Relaxed crystal structures

Al(OH)3 (P1), relaxed in r2SCAN+rVV10:
{"group": "P1", "cell": {"a": 4.871, "b": 5.06, "c": 5.166, "alpha": 104.98, "beta": 98.57, "gamma": 118.04}, "sites": [["Al", "1a", 0.3333, 0.6667, 0], ["Al", "1a", 0.6566, 0.3104, -0.0005], ["O", "1a", 0.7147, 0.0772, 0.2029], ["O", "1a", 0.0695, 0.7153, 0.2162], ["O", "1a", 0.4427, 0.4578, 0.2056], ["O", "1a", 0.2646, 0.8958, 0.7857], ["O", "1a", 0.9218, 0.2652, 0.7743], ["O", "1a", 0.5429, 0.5122, 0.771], ["H", "1a", 0.7836, 0.16, 0.4103], ["H", "1a", 0.2097, 0.8131, 0.5791], ["H", "1a", 0.4185, 0.4458, 0.3855], ["H", "1a", 0.0387, 0.894, 0.2313], ["H", "1a", 0.7498, 0.6699, 0.7613], ["H", "1a", 0.9763, 0.1044, 0.7757]]}

Al(OH)F2·H2O (Cm), relaxed in r2SCAN+rVV10:
{"group": "Cm", "cell": {"a": 10.106, "b": 3.685, "c": 3.643, "beta": 105.39}, "sites": [["Al", "2a", 0, 0, 0], ["F", "2a", 0.5108, 0, 0.0103], ["F", "2a", -0.0025, 0, 0.4968], ["O", "2a", 0.1921, 0, 0.1384], ["O", "2a", 0.8121, 0, 0.8735], ["H", "2a", 0.7692, 0, 0.6041], ["H", "4b", 0.2371, 0.2104, 0.0365]]}

Al(OH)2F·2H2O (Imm2), relaxed in r2SCAN+rVV10:
{"group": "Imm2", "cell": {"a": 3.742, "b": 8.803, "c": 5.428}, "sites": [["Al", "2a", 0, 0, 0], ["F", "2b", 0, 0.5, 0.5293], ["O", "4d", 0, 0.1513, 0.2527], ["O", "4d", 0, 0.1527, 0.7658], ["H", "4d", 0, 0.1211, 0.5941], ["H", "8e", 0.2113, 0.2246, 0.2573]]}

Al(OH)2F·2H2O (Pnnm), relaxed in r2SCAN+rVV10:
{"group": "Pnnm", "cell": {"a": 8.694, "b": 5.477, "c": 3.758}, "sites": [["Al", "2a", 0, 0, 0], ["F", "2b", 0, 0, 0.5], ["O", "4g", 0.1462, 0.2577, 0], ["O", "4g", 0.1589, 0.7726, 0], ["H", "4g", 0.1224, 0.6051, 0], ["H", "8h", 0.221, 0.2636, 0.2115]]}

Al(OH)2F (P21/c), relaxed in r2SCAN+rVV10:
{"group": "P2_1/c", "cell": {"a": 5.165, "b": 7.782, "c": 5.136, "beta": 116.9}, "sites": [["Al", "4e", 0.758, 0.0832, 0.0164], ["O", "4e", 0.164, 0.0657, 0.2263], ["O", "4e", 0.3517, 0.0946, 0.8049], ["F", "4e", 0.7753, 0.2287, 0.3087], ["H", "4e", 0.2433, 0.0522, 0.4387], ["H", "4e", 0.2692, 0.2105, 0.7713]]}

Al(OH)F2·H2O (Cmc21), relaxed in r2SCAN+rVV10:
{"group": "Cmc2_1", "cell": {"a": 3.68, "b": 10.12, "c": 7.119}, "sites": [["Al", "4a", 0, 0.0001, 0], ["F", "4a", 0, 0.9557, 0.2508], ["F", "4a", 0, 0.4904, 0.9962], ["O", "4a", 0, 0.1755, 0.0588], ["O", "4a", 0, 0.8197, 0.9377], ["H", "4a", 0, 0.1889, 0.1952], ["H", "8b", 0.2161, 0.7638, 0.9844]]}

Al(OH)2F·H2O (Cmc21), relaxed in r2SCAN+rVV10:
{"group": "Cmc2_1", "cell": {"a": 3.709, "b": 10.157, "c": 7.275}, "sites": [["Al", "4a", 0, -0.0007, 0], ["O", "4a", 0, 0.9496, 0.2506], ["F", "4a", 0, 0.4878, 0.995], ["O", "4a", 0, 0.1759, 0.062], ["O", "4a", 0, 0.8163, 0.934], ["H", "4a", 0, 0.1871, 0.1956], ["H", "4a", 0, 0.8551, 0.2528], ["H", "8b", 0.214, 0.7625, 0.9835]]}

Al(OH)F2·H2O (C2/m), relaxed in r2SCAN+rVV10:
{"group": "C2/m", "cell": {"a": 14.067, "b": 3.698, "c": 7.263, "beta": 137.56}, "sites": [["Al", "2a", 0, 0, 0], ["Al", "2c", 0, 0, 0.5], ["F", "2b", 0, 0.5, 0], ["F", "2d", 0, 0.5, 0.5], ["F", "4i", 1.0036, 0, 0.2553], ["O", "4i", 0.1943, 0, 0.2631], ["O", "4i", 0.1954, 0, 0.781], ["H", "4i", 0.2479, 0, 0.4523], ["H", "8j", 0.2389, 0.2114, 0.7771]]}

Al(OH)F2·H2O (C2/m), relaxed in r2SCAN+rVV10:
{"group": "C2/m", "cell": {"a": 14.499, "b": 3.685, "c": 5.585, "beta": 111.68}, "sites": [["Al", "4i", 0.0971, 0, -0.0059], ["F", "4i", 0.6133, 0, 0.0043], ["F", "4i", 0.1457, 0, 0.7371], ["O", "4i", 0.0331, 0, 0.2235], ["O", "4i", 0.227, 0, 0.2592], ["H", "4i", 0.0648, 0, 0.4085], ["H", "8j", 0.2702, 0.2088, 0.2684]]}

Al(OH)F2·H2O (P-1), relaxed in r2SCAN+rVV10:
{"group": "P-1", "cell": {"a": 5.192, "b": 5.399, "c": 5.928, "alpha": 80.42, "beta": 65.45, "gamma": 62.96}, "sites": [["Al", "2i", 0.1296, 0.0167, 0.2353], ["O", "2i", 0.2419, 0.9824, 0.5068], ["O", "2i", 0.3154, 0.6134, 0.2334], ["H", "2i", 0.2082, 0.5252, 0.1942], ["H", "2i", 0.3003, 0.1195, 0.5295], ["H", "2i", 0.3051, 0.5566, 0.4004], ["F", "1a", 0, 0, 0], ["F", "1d", 0.5, 0, 0], ["F", "2i", 0.0364, 0.6159, 0.7498]]}
